Relaxed surfaces of CaTb2S4 (I-42d)

Miller indices refer to the conventional cell with roughly a = 8.4 Å, c = 8.4 Å. A slab's termination, or an adsorbate's site, needn't be the most stable one. Unless it was free, the lattice is the bulk crystal's, which may come from another functional.

A (100) slab (6 Ca, 24 S and 12 Tb atoms), relaxed in r2SCAN:
42
Lattice="8.3855 0 0 0 8.4049 0 0 0 27.9583" pbc="T T F"
Ca 0.459 8.343 7.912
S 1.048 2.588 8.228
S 2.945 7.557 8.178
S 7.852 5.87 9.028
Tb 2.12 5.052 9.055
S 4.768 4.617 9.244
Tb 7.163 3.198 9.767
Tb 5.233 7.234 9.805
S 7.754 0.499 10.338
S 4.816 1.516 10.336
Tb 2.154 1.08 10.763
S 1.524 3.678 11.336
S 2.64 6.81 11.316
Ca 4.213 4.164 11.946
Ca 8.351 6.335 11.87
S 6.914 3.677 12.447
S 5.65 6.774 12.473
Tb 6.256 1.023 12.821
S 0.555 0.505 13.37
S 3.582 1.589 13.352
Tb 1.019 3.152 13.979
Tb 3.077 7.354 13.979
S 3.582 4.715 14.606
S 0.555 5.799 14.588
Tb 6.256 5.281 15.137
S 6.914 2.627 15.511
S 5.65 7.935 15.486
Ca 4.213 2.14 16.013
Ca 8.351 8.374 16.088
S 1.524 2.626 16.622
S 2.64 7.898 16.643
Tb 2.154 5.224 17.196
S 4.816 4.788 17.622
S 7.754 5.805 17.62
Tb 7.163 3.106 18.191
Tb 5.233 7.475 18.154
S 4.768 1.686 18.714
S 7.852 0.434 18.93
Tb 2.12 1.252 18.904
S 1.048 3.716 19.731
S 2.945 7.152 19.78
Ca 0.459 6.365 20.047

A (111) slab (10 Ca, 40 S and 20 Tb atoms), relaxed in r2SCAN with the first 28 atoms held:
70
Lattice="11.8589 0 0 5.9295 10.286 0 0 0 28.8195" pbc="T T F"
Tb 5.206 2.182 12.235
Ca 8.894 3.458 12.249
Tb 14.1 9.876 12.264
S 2.328 1.294 12.543
S 9.531 6.443 12.535
S 16.301 7.823 12.479
S 13.337 5.131 12.651
Tb 9.618 9.042 13.446
Ca 11.859 0.032 13.46
Tb 6.653 6.45 13.475
S 11.223 3.017 13.746
S 4.452 4.397 13.69
S 12.495 8.154 13.754
S 7.417 1.705 13.862
Tb 2.241 3.024 14.686
Tb 11.136 5.616 14.657
Ca 14.824 6.892 14.672
S 4.442 0.971 14.902
S 8.258 4.728 14.965
S 15.46 9.877 14.958
S 7.407 8.565 15.073
Tb 9.618 2.19 15.868
Ca 5.929 3.466 15.883
Tb 12.582 9.884 15.897
S 10.381 7.831 16.113
S 12.495 1.302 16.177
S 5.293 6.451 16.169
S 13.346 5.139 16.284
S 8.268 4.338 7.705
S 15.011 10.125 7.703
Tb 9.599 2.244 8.718
Ca 5.899 3.863 8.725
S 10.308 8.127 8.707
S 12.344 1.14 8.86
S 5.449 6.579 8.898
Tb 12.658 9.609 8.862
Tb 8.374 6.306 9.638
Tb 16.833 9.106 9.655
Ca 2.873 0.079 9.855
S 3.521 3.12 10.029
S 7.254 1.679 10.124
S 10.593 4.439 10.121
S 14.126 7.933 10.172
Tb 12.539 2.866 11.051
Tb 3.847 5.632 11.086
Ca 11.75 6.895 11.084
S 10.287 0.989 11.334
S 6.599 4.716 11.349
S 7.4 8.5 11.25
S 11.206 9.884 11.364
Tb 7.958 6.495 17.08
Ca 9.008 10.189 17.108
S 14.161 8.135 17.289
Tb 5.339 9.132 17.295
S 7.453 1.738 17.41
S 10.246 4.626 17.572
S 3.466 2.817 17.747
Tb 12.59 3.248 18.173
Ca 11.865 6.933 18.269
Tb 3.669 5.88 18.435
S 10.467 1.259 18.627
S 7.562 8.543 18.634
S 11.449 9.749 18.705
S 6.423 4.663 18.793
Tb 5.586 2.072 19.32
Tb 14.29 9.941 19.386
Ca 8.775 3.336 19.507
S 13.32 5.164 19.832
S 16.178 8.087 19.753
S 7.467 1.569 21.067

A (100) slab (10 Ca, 40 S and 20 Tb atoms), relaxed in r2SCAN with the first 26 atoms held:
70
Lattice="8.3855 0 0 0 8.4049 0 0 0 36.3439" pbc="T T F"
S 3.591 4.705 14.574
S 0.602 5.801 14.574
Tb 6.289 5.253 15.002
S 6.884 2.604 15.474
S 5.694 7.902 15.474
Ca 0 0 16.076
Ca 4.193 2.101 16.076
S 1.501 2.604 16.677
S 2.691 7.902 16.677
Tb 2.096 5.253 17.149
S 4.794 4.705 17.577
S 7.784 5.801 17.577
Tb 7.312 3.152 18.172
Tb 5.266 7.354 18.172
S 7.784 0.503 18.767
S 4.794 1.598 18.767
Tb 2.096 1.051 19.195
S 1.501 3.7 19.667
S 2.691 6.807 19.667
Ca 4.193 4.202 20.268
Ca 0 6.304 20.268
S 6.884 3.7 20.87
S 5.694 6.807 20.87
Tb 6.289 1.051 21.342
S 0.602 0.503 21.77
S 3.591 1.598 21.77
Ca 0.483 8.343 7.918
S 1.072 2.588 8.234
S 2.971 7.563 8.189
S 7.884 5.87 9.029
Tb 2.148 5.051 9.054
S 4.798 4.626 9.241
Tb 7.192 3.2 9.778
Tb 5.258 7.245 9.817
S 7.776 0.5 10.344
S 4.84 1.526 10.368
Tb 2.172 1.08 10.769
S 1.539 3.679 11.34
S 2.68 6.813 11.321
Ca 4.229 4.145 11.927
Ca 0.006 6.347 11.857
S 6.938 3.692 12.455
S 5.687 6.773 12.472
Tb 6.279 1.03 12.881
S 0.591 0.502 13.362
S 3.599 1.591 13.383
Tb 1.062 3.138 14.001
Tb 3.11 7.352 13.989
Tb 1.062 3.166 22.343
Tb 3.11 7.357 22.355
S 3.599 4.712 22.961
S 0.591 5.802 22.982
Tb 6.279 5.273 23.463
S 6.938 2.612 23.889
S 5.687 7.936 23.872
Ca 4.229 2.159 24.416
Ca 0.006 8.362 24.487
S 1.539 2.625 25.004
S 2.68 7.895 25.022
Tb 2.172 5.223 25.575
S 4.84 4.778 25.975
S 7.776 5.803 26
Tb 5.258 7.463 26.526
Tb 7.192 3.104 26.566
S 4.798 1.678 27.103
S 7.884 0.434 27.315
Tb 2.148 1.253 27.29
S 1.072 3.716 28.11
S 2.971 7.146 28.155
Ca 0.483 6.365 28.426

A (112) slab (6 Ca, 24 S and 12 Tb atoms), relaxed in r2SCAN with the first 18 atoms held:
42
Lattice="7.2677 0 0 0 11.8589 0 0 0 25.3374" pbc="T T F"
S 5.802 1.487 10.79
S 2.168 7.407 10.79
S 0.892 3.601 11.119
S 4.526 5.293 11.119
S 3.206 10.381 11.526
S 6.84 10.372 11.526
Tb 1.199 0.723 12.007
Tb 4.833 8.171 12.007
S 3.319 2.328 12.838
Tb 6.013 3.688 12.844
Tb 2.379 5.206 12.844
S 6.953 6.566 12.838
Ca 4.815 0 13.283
Ca 1.181 8.894 13.283
S 7.006 1.478 14.219
S 3.372 7.417 14.219
S 5.73 9.531 14.547
S 2.096 11.223 14.547
S 2.889 9.074 7.745
S 6.522 11.679 7.745
S 5.501 4.328 8.119
S 1.868 4.566 8.119
Tb 7.249 2.367 8.645
Tb 3.615 6.527 8.645
Tb 0.853 9.973 9.149
Tb 4.487 10.78 9.149
S 2.163 0.674 9.341
S 5.797 8.22 9.341
Ca 3.603 3.041 9.713
Ca 7.237 5.853 9.713
S 4.501 4.371 15.356
S 0.867 4.523 15.356
Tb 2.481 2.029 15.454
Tb 6.115 6.865 15.454
Tb 3.589 9.617 16.187
Tb 7.223 11.137 16.187
S 4.652 0.384 16.544
S 1.018 8.51 16.544
Ca 6.295 2.699 16.59
Ca 2.661 6.195 16.59
S 1.066 1.237 17.589
S 4.7 7.657 17.589

A (211) slab (6 Ca, 24 S and 12 Tb atoms), relaxed in r2SCAN with the first 16 atoms held:
42
Lattice="7.2677 0 0 0.0224 11.8727 0 0 0 25.6065" pbc="T T F"
S 1.496 4.375 11.067
S 5.077 5.996 11.115
S 2.835 11.084 11.603
S 6.469 11.08 11.595
Ca 1.204 1.472 12.006
Tb 4.866 8.874 11.996
S 6.281 3.021 12.819
S 2.719 7.336 12.782
Tb 3.617 4.456 12.873
Ca 7.268 5.923 12.862
Tb 4.82 0.728 13.27
Tb 1.232 9.632 13.311
S 2.7 2.25 14.245
S 6.353 8.181 14.248
S 0.217 0.055 14.539
S 3.926 10.307 14.492
S 2.934 0.405 7.726
S 0.574 5.103 8.124
S 4.155 4.822 8.173
Ca 5.889 6.971 8.537
Tb 2.332 2.91 8.637
S 3.899 8.892 9.232
S 0.099 1.372 9.277
Tb 1.546 10.699 9.377
Ca 4.915 11.846 9.473
Tb 2.45 6.517 9.733
Tb 6.137 3.736 9.956
S 0.387 8.322 10.152
S 3.919 2.254 10.78
S 5.038 5.301 14.923
S 1.549 5.202 15.389
Ca 3.358 7.545 15.547
Tb 0.06 2.808 15.825
Tb 6.086 10.242 16.181
S 5.093 1.1 16.308
Ca 2.469 11.778 16.315
S 1.258 9.117 16.401
Tb 3.746 3.435 16.62
Tb 6.725 6.539 16.645
S 5.006 8.313 17.6
S 1.728 2.094 17.697
S 6.031 4.252 17.815

A (213) slab (10 Ca, 40 S and 20 Tb atoms), relaxed in r2SCAN with the first 29 atoms held:
70
Lattice="7.2677 0 0 -2.43 18.1158 0 0 0 27.8038" pbc="T T F"
Tb 6.013 6.134 11.612
S 3.319 4.798 11.864
S 2.096 13.855 11.859
S -1.538 12.193 12.179
Tb 2.403 16.849 12.186
S 3.372 10.055 12.256
Ca 4.815 2.596 12.741
S 4.523 15.43 13.306
Ca -1.249 17.8 13.302
S -0.262 4.224 13.38
S 0.776 7.283 13.54
S 4.41 7.274 13.542
Tb -1.231 9.536 13.596
Tb -0.051 14.096 13.569
Tb 3.583 12.605 13.856
S 2.096 2.21 14.103
S 0.889 11.269 14.108
S 5.73 0.549 14.423
Tb 2.403 5.204 14.431
S 0.942 16.527 14.501
Ca 2.385 9.067 14.985
Ca 6.019 6.156 15.546
S 4.523 3.785 15.551
S 4.576 10.695 15.625
Tb -0.051 2.451 15.814
S 1.98 13.745 15.786
S -1.654 13.755 15.785
Tb 3.606 16.007 15.84
Tb 3.583 0.961 16.101
S 0.676 16.934 7.933
S 2.209 2.278 8.729
S -0.525 12.57 9.037
Ca 3.41 4.911 9.064
S 3.117 12.275 9.093
Tb 4.612 0.975 9.246
Tb 1.292 14.534 9.201
S 3.525 16.432 9.532
S 4.338 7.547 9.612
Tb -1.154 17.751 9.565
S 5.647 3.481 9.853
S 0.86 5.757 9.952
Tb 4.935 10.51 10.008
Ca 4.797 14.093 10.402
Tb 0.982 3.2 11.038
S -0.211 9.029 11.038
Ca 1.174 11.397 10.961
S -0.245 15.761 11.164
S 6.773 0.841 11.323
S 3.175 0.728 11.419
Tb 2.366 7.544 11.384
S -0.334 8.704 16.253
S -1.528 17.83 16.262
S 3.297 6.973 16.605
S 0.928 4.904 16.692
Tb 0.029 11.42 16.683
Ca -0.032 15.582 17.083
Ca 3.96 12.698 17.781
S 2.117 17.197 17.799
Tb 4.747 8.98 17.899
Tb 3.591 4.475 18.046
S 2.207 10.092 18.032
S 1.901 2.12 18.197
Tb 1.144 7.418 18.21
S 5.593 2.312 18.274
S 4.878 15.462 18.608
Tb 4.589 18.091 18.583
S 5.846 6.445 18.735
S -1.388 11.149 18.92
Ca 0.159 4.134 19.219
S 2.218 5.742 19.956
